Relaxed structures from a DFT study of interstitial Li at the antiphase boundary on (110) in SiC (F-43m)

They can include metastable forms and reference structures, such as a clean host or a free molecule. Learned potentials proposed many of the starting structures, and made any amorphous part.

A guest at one site (C176LiSi176, charge +1), relaxed in r2SCAN:
353
Lattice="6.1609 -8.7129 0 6.1609 8.7129 0 0 0 34.0665" pbc="T T T"
Si 4.622 -6.329 0.678
Si 7.703 -6.328 0.678
C 6.162 -5.24 0.681
Si 1.542 -1.972 0.677
Si 4.622 -1.972 0.678
Si 7.703 -1.972 0.678
Si 10.783 -1.972 0.677
C 3.082 -0.883 0.681
C 6.162 -0.883 0.681
C 9.243 -0.883 0.681
Si 4.622 2.384 0.677
Si 7.703 2.384 0.677
C 3.082 3.473 0.681
C 6.162 3.473 0.681
C 9.243 3.473 0.681
C 6.162 7.83 0.681
Si 6.162 -8.505 2.227
Si 3.082 -4.148 2.227
Si 6.162 -4.148 2.227
Si 9.243 -4.148 2.227
C 4.622 -3.061 2.208
C 7.703 -3.061 2.208
Si 3.082 0.208 2.227
Si 6.162 0.208 2.227
Si 9.243 0.208 2.227
C 1.542 1.296 2.208
C 4.622 1.296 2.208
C 7.702 1.296 2.208
C 10.783 1.295 2.208
Si 6.162 4.565 2.226
C 4.622 5.652 2.208
C 7.703 5.652 2.208
Si 4.622 -6.328 3.742
Si 7.702 -6.328 3.742
Si 1.542 -1.972 3.741
Si 4.622 -1.972 3.741
Si 7.703 -1.972 3.741
Si 10.783 -1.972 3.741
Si 4.622 2.385 3.741
Si 7.702 2.385 3.741
C 6.162 -5.242 3.776
C 3.082 -0.885 3.776
C 6.162 -0.885 3.776
C 9.243 -0.885 3.776
C 3.082 3.471 3.776
C 6.162 3.471 3.776
C 9.243 3.471 3.776
C 6.162 7.827 3.776
Si 6.162 -8.502 5.328
Si 3.082 -4.145 5.328
Si 6.162 -4.145 5.328
Si 9.243 -4.145 5.328
C 4.622 -3.064 5.253
C 7.702 -3.064 5.253
Si 3.082 0.211 5.328
Si 6.162 0.211 5.328
Si 9.243 0.211 5.328
C 1.542 1.292 5.253
C 4.622 1.292 5.253
C 7.702 1.292 5.253
C 10.783 1.292 5.253
Si 6.162 4.568 5.328
C 4.622 5.649 5.253
C 7.702 5.649 5.253
Si 4.622 -6.339 6.776
Si 7.703 -6.339 6.776
Si 1.542 -1.983 6.776
Si 4.622 -1.982 6.776
Si 7.703 -1.982 6.776
Si 10.783 -1.982 6.776
Si 4.622 2.374 6.776
Si 7.703 2.374 6.776
C 6.162 -5.246 6.907
C 3.082 -0.89 6.907
C 6.162 -0.89 6.907
C 9.243 -0.89 6.907
C 3.082 3.467 6.907
C 6.162 3.467 6.907
C 9.243 3.467 6.907
C 6.162 7.823 6.907
C 6.162 -4.559 8.393
C 3.082 -0.203 8.393
C 6.162 -0.203 8.393
C 9.243 -0.203 8.393
C 3.082 4.154 8.393
C 6.162 4.154 8.393
C 9.243 4.154 8.393
C 6.162 8.51 8.393
Si 4.622 -3.466 8.521
Si 7.703 -3.466 8.521
Si 1.542 0.891 8.521
Si 4.622 0.891 8.521
Si 7.703 0.891 8.521
Si 10.783 0.891 8.521
Si 4.622 5.247 8.521
Si 7.703 5.247 8.521
Si 6.163 -5.66 9.969
C 4.622 -2.384 10.047
C 7.703 -2.384 10.047
Si 3.082 -1.303 9.969
Si 6.163 -1.303 9.969
Si 9.243 -1.303 9.969
C 1.542 1.972 10.047
C 4.622 1.972 10.047
C 7.703 1.972 10.047
C 10.783 1.972 10.047
Si 3.082 3.053 9.969
Si 6.163 3.053 9.969
Si 9.243 3.053 9.969
C 4.622 6.329 10.047
C 7.703 6.329 10.047
Si 6.163 7.41 9.969
C 6.163 -4.563 11.524
C 3.082 -0.207 11.524
C 6.163 -0.207 11.524
C 9.243 -0.207 11.524
C 3.082 4.15 11.524
C 6.163 4.15 11.524
C 9.243 4.15 11.524
C 6.163 8.506 11.524
Si 4.623 -3.477 11.556
Si 7.703 -3.477 11.556
Si 1.542 0.88 11.555
Si 4.623 0.88 11.556
Si 7.703 0.88 11.556
Si 10.783 0.88 11.555
Si 4.623 5.236 11.556
Si 7.703 5.236 11.556
Si 6.163 -5.657 13.07
C 4.623 -2.387 13.092
C 7.703 -2.387 13.092
Si 3.083 -1.3 13.07
Si 6.163 -1.3 13.071
Si 9.243 -1.3 13.07
C 1.542 1.969 13.091
C 4.623 1.969 13.093
C 7.703 1.969 13.093
C 10.784 1.969 13.091
Si 3.083 3.056 13.07
Si 6.163 3.056 13.071
Si 9.243 3.056 13.07
C 4.623 6.326 13.092
C 7.703 6.326 13.092
Si 6.163 7.413 13.07
C 6.163 -4.565 14.619
Si 4.623 -3.476 14.62
Si 7.703 -3.476 14.62
C 3.083 -0.209 14.619
C 6.163 -0.209 14.62
C 9.243 -0.209 14.619
Si 1.543 0.88 14.618
Si 4.623 0.881 14.62
Si 7.703 0.88 14.62
Si 10.783 0.88 14.618
C 3.083 4.148 14.619
C 6.163 4.148 14.62
C 9.244 4.148 14.619
Si 4.623 5.237 14.62
Si 7.703 5.237 14.62
C 6.163 8.505 14.619
Si 6.163 -5.656 16.154
C 4.624 -2.388 16.163
C 7.703 -2.388 16.163
Si 3.084 -1.3 16.155
Si 6.163 -1.299 16.157
Si 9.243 -1.3 16.155
C 1.543 1.97 16.16
C 4.623 1.969 16.163
C 7.704 1.969 16.163
C 10.784 1.97 16.16
Si 3.084 3.058 16.155
Si 6.163 3.057 16.157
Si 9.243 3.058 16.155
C 4.623 6.326 16.163
C 7.703 6.326 16.163
Si 6.163 7.413 16.153
C 6.164 -4.567 17.707
Si 4.624 -3.476 17.692
Si 7.704 -3.476 17.692
C 3.084 -0.209 17.706
C 6.164 -0.209 17.708
C 9.244 -0.209 17.706
Si 1.545 0.879 17.683
Si 4.625 0.881 17.694
Si 7.703 0.881 17.693
Si 10.782 0.879 17.683
C 3.084 4.15 17.705
C 6.164 4.148 17.707
C 9.243 4.15 17.705
Si 4.624 5.237 17.692
Si 7.703 5.237 17.692
C 6.164 8.505 17.707
Si 6.164 -5.653 19.243
C 4.625 -2.389 19.232
C 7.703 -2.389 19.232
Si 3.088 -1.305 19.238
Si 6.164 -1.299 19.245
Si 9.24 -1.305 19.238
C 1.548 1.975 19.221
C 4.624 1.968 19.235
C 7.703 1.968 19.235
C 10.78 1.975 19.222
Si 3.091 3.062 19.24
Si 6.164 3.056 19.245
Si 9.237 3.062 19.24
C 4.622 6.324 19.237
C 7.705 6.324 19.237
Si 6.164 7.405 19.235
Si 1.598 0.881 20.716
Si 10.73 0.881 20.716
C 6.164 -4.551 20.798
Si 4.619 -3.468 20.763
Si 7.709 -3.468 20.763
C 3.098 -0.215 20.801
C 6.164 -0.209 20.806
C 9.23 -0.215 20.801
Si 4.634 0.882 20.766
Si 7.694 0.882 20.766
C 3.08 4.145 20.804
C 6.164 4.146 20.805
C 9.248 4.145 20.804
Si 4.621 5.227 20.761
Si 7.707 5.227 20.761
C 6.164 8.499 20.797
Li 6.164 -7.844 22.343
C 4.624 -2.386 22.284
C 7.704 -2.386 22.284
C 1.546 1.97 22.292
C 4.623 1.968 22.286
C 7.705 1.968 22.286
C 10.782 1.97 22.292
C 4.612 6.309 22.286
C 7.716 6.309 22.286
Si 6.164 -5.574 22.366
Si 3.089 -1.307 22.358
Si 6.164 -1.301 22.359
Si 9.239 -1.307 22.358
Si 3.092 3.059 22.36
Si 6.164 3.054 22.36
Si 9.236 3.059 22.36
Si 6.164 7.325 22.356
Si 4.616 -3.452 23.82
Si 7.712 -3.452 23.82
Si 4.635 0.893 23.818
Si 7.693 0.893 23.818
Si 4.62 5.238 23.822
Si 7.708 5.238 23.822
C 3.106 -0.219 23.948
C 6.164 -0.206 23.943
C 9.222 -0.219 23.948
Si 1.619 0.899 23.88
Si 10.709 0.899 23.88
C 3.079 4.15 23.945
C 9.248 4.15 23.945
C 6.164 4.151 23.944
C 6.164 8.521 23.948
C 6.164 -4.537 23.956
C 6.164 -5.247 25.427
C 3.086 -0.893 25.439
C 6.164 -0.89 25.431
C 9.241 -0.893 25.439
C 3.088 3.474 25.437
C 6.164 3.466 25.432
C 9.24 3.473 25.437
C 6.164 7.829 25.425
Si 4.615 -6.322 25.592
Si 7.713 -6.322 25.592
Si 1.546 -1.985 25.566
Si 4.625 -1.982 25.573
Si 7.702 -1.982 25.573
Si 10.782 -1.985 25.566
Si 4.625 2.373 25.569
Si 7.702 2.373 25.569
Si 6.164 -8.498 27.023
Si 3.08 -4.141 27.023
Si 6.164 -4.144 27.025
Si 9.247 -4.141 27.022
Si 3.086 0.211 27.024
Si 6.164 0.211 27.019
Si 9.241 0.211 27.024
Si 6.164 4.567 27.019
C 4.624 -3.065 27.089
C 7.703 -3.065 27.089
C 1.543 1.295 27.094
C 4.624 1.293 27.087
C 7.703 1.293 27.087
C 10.784 1.295 27.094
C 4.626 5.653 27.087
C 7.701 5.653 27.087
Si 4.622 -6.327 28.613
Si 7.704 -6.326 28.613
C 6.163 -5.242 28.567
Si 1.542 -1.97 28.608
Si 4.624 -1.972 28.608
Si 7.703 -1.972 28.608
Si 10.785 -1.97 28.608
C 3.083 -0.885 28.566
C 6.163 -0.885 28.565
C 9.244 -0.885 28.566
Si 4.624 2.385 28.607
Si 7.703 2.385 28.607
C 3.084 3.472 28.565
C 6.163 3.472 28.564
C 9.243 3.472 28.565
C 6.163 7.83 28.564
Si 6.163 -8.503 30.124
Si 3.082 -4.147 30.124
Si 6.163 -4.147 30.125
Si 9.244 -4.147 30.124
C 4.623 -3.06 30.134
C 7.703 -3.06 30.134
Si 3.083 0.209 30.124
Si 6.163 0.209 30.123
Si 9.243 0.209 30.124
C 1.543 1.296 30.136
C 4.623 1.296 30.133
C 7.703 1.296 30.133
C 10.783 1.296 30.136
Si 6.163 4.565 30.123
C 4.623 5.653 30.133
C 7.703 5.653 30.133
Si 4.622 -6.328 31.674
Si 7.703 -6.328 31.674
C 6.163 -5.239 31.661
Si 1.542 -1.972 31.673
Si 4.623 -1.972 31.673
Si 7.703 -1.972 31.673
Si 10.784 -1.972 31.673
C 3.082 -0.883 31.661
C 6.163 -0.883 31.66
C 9.243 -0.883 31.661
Si 4.623 2.384 31.672
Si 7.703 2.385 31.672
C 3.083 3.474 31.661
C 6.163 3.474 31.66
C 9.243 3.474 31.661
C 6.163 7.83 31.66
Si 6.163 -8.505 33.209
Si 3.082 -4.149 33.209
Si 6.163 -4.149 33.209
Si 9.243 -4.149 33.209
C 4.622 -3.061 33.204
C 7.703 -3.061 33.204
Si 3.082 0.208 33.209
Si 6.163 0.208 33.208
Si 9.243 0.208 33.209
C 1.542 1.296 33.205
C 4.622 1.296 33.204
C 7.703 1.296 33.204
C 10.783 1.296 33.205
Si 6.163 4.564 33.208
C 4.622 5.652 33.204
C 7.703 5.652 33.204

A guest at one site (C176LiSi176, charge +1), relaxed in r2SCAN:
353
Lattice="6.1609 -8.7129 0 6.1609 8.7129 0 0 0 34.0665" pbc="T T T"
Si 4.621 -6.33 0.682
Si 7.701 -6.33 0.686
C 6.161 -5.241 0.686
Si 1.54 -1.974 0.683
Si 4.621 -1.974 0.683
Si 7.701 -1.973 0.682
Si 10.781 -1.974 0.683
C 3.081 -0.885 0.687
C 6.161 -0.884 0.684
C 9.241 -0.884 0.684
Si 4.621 2.383 0.682
Si 7.701 2.383 0.681
C 3.08 3.472 0.686
C 6.161 3.472 0.685
C 9.242 3.472 0.685
C 6.161 7.828 0.687
Si 6.161 -8.505 2.232
Si 3.081 -4.149 2.231
Si 6.161 -4.148 2.232
Si 9.241 -4.148 2.232
C 4.621 -3.061 2.212
C 7.701 -3.061 2.211
Si 3.08 0.208 2.232
Si 6.161 0.208 2.231
Si 9.241 0.208 2.231
C 1.54 1.295 2.214
C 4.62 1.295 2.212
C 7.701 1.295 2.211
C 10.782 1.295 2.212
Si 6.161 4.564 2.231
C 4.621 5.651 2.212
C 7.701 5.651 2.212
Si 4.621 -6.327 3.746
Si 7.701 -6.328 3.747
Si 1.54 -1.971 3.746
Si 4.621 -1.971 3.746
Si 7.701 -1.971 3.746
Si 10.782 -1.971 3.746
Si 4.621 2.385 3.746
Si 7.701 2.385 3.746
C 6.161 -5.241 3.78
C 3.08 -0.885 3.78
C 6.161 -0.885 3.78
C 9.241 -0.885 3.78
C 3.08 3.472 3.78
C 6.161 3.472 3.78
C 9.241 3.472 3.78
C 6.161 7.828 3.781
Si 6.161 -8.5 5.332
Si 3.08 -4.144 5.332
Si 6.161 -4.143 5.332
Si 9.241 -4.143 5.332
C 4.621 -3.063 5.257
C 7.701 -3.062 5.256
Si 3.08 0.213 5.332
Si 6.161 0.213 5.332
Si 9.241 0.213 5.332
C 1.54 1.294 5.258
C 4.621 1.294 5.257
C 7.701 1.294 5.256
C 10.782 1.294 5.257
Si 6.161 4.569 5.332
C 4.621 5.65 5.257
C 7.701 5.65 5.257
Si 4.621 -6.336 6.78
Si 7.701 -6.336 6.781
Si 1.54 -1.98 6.78
Si 4.621 -1.98 6.78
Si 7.701 -1.98 6.78
Si 10.782 -1.98 6.78
Si 4.621 2.377 6.78
Si 7.701 2.377 6.78
C 6.161 -5.243 6.91
C 3.08 -0.887 6.911
C 6.161 -0.887 6.91
C 9.241 -0.887 6.91
C 3.08 3.47 6.91
C 6.161 3.47 6.91
C 9.241 3.47 6.91
C 6.161 7.826 6.911
C 6.161 -4.555 8.395
C 3.08 -0.199 8.396
C 6.161 -0.199 8.395
C 9.241 -0.199 8.395
C 3.08 4.158 8.395
C 6.161 4.158 8.395
C 9.241 4.158 8.395
C 6.161 8.514 8.396
Si 4.621 -3.462 8.525
Si 7.701 -3.462 8.524
Si 1.54 0.895 8.525
Si 4.621 0.895 8.525
Si 7.701 0.895 8.525
Si 10.782 0.895 8.525
Si 4.621 5.251 8.525
Si 7.701 5.251 8.525
Si 6.161 -5.655 9.972
C 4.621 -2.379 10.049
C 7.701 -2.379 10.049
Si 3.08 -1.298 9.973
Si 6.161 -1.298 9.972
Si 9.241 -1.298 9.972
C 1.54 1.977 10.05
C 4.621 1.977 10.049
C 7.701 1.978 10.049
C 10.782 1.977 10.049
Si 3.08 3.058 9.972
Si 6.161 3.058 9.973
Si 9.241 3.058 9.973
C 4.621 6.334 10.049
C 7.701 6.334 10.05
Si 6.161 7.415 9.973
C 6.161 -4.557 11.525
C 3.08 -0.201 11.526
C 6.161 -0.2 11.526
C 9.241 -0.2 11.526
C 3.08 4.156 11.525
C 6.161 4.156 11.526
C 9.241 4.156 11.526
C 6.161 8.512 11.526
Si 4.621 -3.471 11.559
Si 7.701 -3.471 11.558
Si 1.54 0.886 11.559
Si 4.621 0.886 11.559
Si 7.701 0.886 11.559
Si 10.782 0.886 11.559
Si 4.621 5.242 11.559
Si 7.701 5.242 11.559
Si 6.161 -5.65 13.072
C 4.621 -2.38 13.094
C 7.701 -2.38 13.093
Si 3.08 -1.293 13.074
Si 6.161 -1.293 13.073
Si 9.241 -1.293 13.073
C 1.54 1.976 13.095
C 4.621 1.976 13.094
C 7.701 1.976 13.094
C 10.782 1.976 13.094
Si 3.081 3.063 13.072
Si 6.161 3.063 13.074
Si 9.241 3.063 13.074
C 4.621 6.333 13.094
C 7.701 6.333 13.095
Si 6.161 7.42 13.074
C 6.161 -4.557 14.619
Si 4.62 -3.468 14.622
Si 7.701 -3.468 14.621
C 3.08 -0.2 14.621
C 6.161 -0.2 14.62
C 9.241 -0.2 14.62
Si 1.54 0.888 14.624
Si 4.621 0.888 14.622
Si 7.701 0.889 14.623
Si 10.781 0.888 14.622
C 3.081 4.156 14.619
C 6.161 4.156 14.621
C 9.241 4.156 14.621
Si 4.621 5.245 14.622
Si 7.701 5.245 14.623
C 6.161 8.512 14.621
Si 6.16 -5.647 16.154
C 4.62 -2.378 16.164
C 7.701 -2.378 16.162
Si 3.08 -1.29 16.159
Si 6.161 -1.29 16.157
Si 9.241 -1.29 16.157
C 1.54 1.979 16.166
C 4.621 1.978 16.163
C 7.701 1.978 16.164
C 10.781 1.978 16.163
Si 3.081 3.066 16.154
Si 6.161 3.066 16.158
Si 9.241 3.066 16.158
C 4.621 6.335 16.164
C 7.701 6.334 16.165
Si 6.161 7.423 16.159
C 6.16 -4.554 17.702
Si 4.619 -3.465 17.693
Si 7.701 -3.466 17.69
C 3.08 -0.198 17.709
C 6.161 -0.199 17.706
C 9.241 -0.199 17.706
Si 1.54 0.89 17.696
Si 4.622 0.889 17.692
Si 7.701 0.89 17.694
Si 10.781 0.889 17.692
C 3.081 4.159 17.702
C 6.161 4.158 17.708
C 9.241 4.158 17.708
Si 4.623 5.248 17.693
Si 7.701 5.247 17.696
C 6.162 8.515 17.709
Si 6.158 -5.648 19.229
C 4.618 -2.374 19.233
C 7.701 -2.379 19.23
Si 3.078 -1.287 19.246
Si 6.161 -1.29 19.242
Si 9.242 -1.29 19.242
C 1.54 1.98 19.242
C 4.621 1.978 19.232
C 7.701 1.978 19.235
C 10.782 1.978 19.232
Si 3.083 3.065 19.229
Si 6.162 3.067 19.244
Si 9.24 3.067 19.244
C 4.623 6.339 19.233
C 7.701 6.336 19.237
Si 6.164 7.425 19.246
C 6.155 -4.545 20.782
Si 4.611 -3.459 20.756
Si 7.701 -3.461 20.755
C 3.08 -0.194 20.812
C 6.161 -0.196 20.799
C 9.241 -0.196 20.799
Si 1.54 0.89 20.769
Si 4.625 0.885 20.754
Si 7.701 0.892 20.762
Si 10.777 0.885 20.754
C 3.087 4.168 20.782
C 6.162 4.159 20.805
C 9.24 4.159 20.805
Si 7.701 5.247 20.765
Si 4.631 5.254 20.756
C 6.162 8.519 20.812
Si 6.095 -5.646 22.285
C 4.623 -2.377 22.281
C 7.701 -2.354 22.262
Si 6.154 -1.281 22.348
Si 9.248 -1.281 22.348
C 1.54 1.991 22.305
C 4.639 1.971 22.278
C 7.701 1.977 22.284
C 10.764 1.971 22.278
Si 3.147 3.067 22.285
C 4.618 6.335 22.281
C 7.701 6.334 22.287
Si 3.081 -1.3 22.355
Si 6.173 3.064 22.354
Si 9.23 3.064 22.354
Si 6.16 7.413 22.355
Li 7.701 -5.581 23.845
Si 4.607 -3.447 23.811
Si 7.701 -3.35 23.807
Si 1.54 0.837 23.837
Si 4.622 0.897 23.813
Si 7.701 0.901 23.812
Si 10.78 0.897 23.813
Si 4.635 5.266 23.811
Si 7.701 5.253 23.813
C 6.156 -4.524 23.931
C 3.089 -0.211 23.948
C 6.161 -0.195 23.941
C 9.242 -0.195 23.942
C 3.086 4.188 23.931
C 6.16 4.157 23.942
C 9.243 4.157 23.942
C 6.152 8.502 23.948
C 6.174 -5.256 25.438
C 3.081 -0.894 25.44
C 6.156 -0.877 25.433
C 9.247 -0.877 25.433
C 3.068 3.456 25.438
C 6.159 3.47 25.429
C 9.244 3.47 25.429
C 6.16 7.819 25.439
Si 4.618 -6.341 25.563
Si 1.54 -1.991 25.57
Si 4.624 -1.982 25.57
Si 10.778 -1.982 25.57
Si 7.701 -1.948 25.588
Si 4.624 2.372 25.563
Si 7.701 2.376 25.563
Si 7.701 -6.415 25.707
Si 6.144 -8.527 27.038
Si 3.081 -4.149 27.019
Si 6.165 -4.144 27.026
Si 9.238 -4.144 27.026
Si 3.097 0.186 27.038
Si 6.16 0.217 27.021
Si 9.242 0.217 27.021
Si 6.16 4.564 27.019
C 4.624 -3.068 27.087
C 7.701 -3.06 27.085
C 4.616 1.294 27.089
C 7.701 1.297 27.087
C 10.786 1.294 27.089
C 4.617 5.645 27.087
C 7.701 5.645 27.091
C 1.54 1.243 27.165
Si 4.621 -6.33 28.611
Si 7.701 -6.331 28.648
C 6.165 -5.245 28.57
Si 1.54 -1.982 28.613
Si 4.626 -1.981 28.613
Si 7.701 -1.97 28.611
Si 10.776 -1.981 28.613
C 3.086 -0.9 28.578
C 6.161 -0.886 28.565
C 9.242 -0.885 28.565
Si 4.62 2.383 28.611
Si 7.701 2.384 28.608
C 3.077 3.468 28.57
C 6.159 3.47 28.566
C 9.243 3.47 28.566
C 6.156 7.813 28.578
Si 6.158 -8.511 30.134
Si 3.081 -4.152 30.127
Si 6.162 -4.15 30.131
Si 9.24 -4.15 30.131
C 4.623 -3.066 30.139
C 7.701 -3.061 30.136
Si 3.083 0.202 30.134
Si 6.161 0.207 30.126
Si 9.241 0.207 30.126
C 4.62 1.293 30.137
C 7.701 1.295 30.135
C 10.783 1.293 30.137
Si 6.16 4.561 30.127
C 4.618 5.647 30.139
C 7.701 5.647 30.139
C 1.54 1.287 30.156
Si 4.621 -6.331 31.677
Si 7.701 -6.333 31.688
C 6.162 -5.243 31.666
Si 1.54 -1.977 31.678
Si 4.622 -1.976 31.678
Si 7.701 -1.973 31.677
Si 10.78 -1.976 31.678
C 3.081 -0.888 31.668
C 6.161 -0.885 31.663
C 9.242 -0.885 31.663
Si 4.62 2.382 31.677
Si 7.701 2.382 31.676
C 3.079 3.47 31.666
C 6.16 3.47 31.664
C 9.242 3.47 31.664
C 6.16 7.825 31.668
Si 6.161 -8.508 33.216
Si 3.081 -4.151 33.213
Si 6.161 -4.151 33.214
Si 9.241 -4.151 33.214
C 4.621 -3.063 33.209
C 7.701 -3.062 33.207
Si 3.081 0.204 33.216
Si 6.161 0.206 33.213
Si 9.241 0.206 33.212
C 1.54 1.292 33.215
C 4.62 1.294 33.208
C 7.701 1.294 33.207
C 10.782 1.294 33.208
Si 6.161 4.562 33.213
C 4.62 5.65 33.209
C 7.701 5.649 33.209
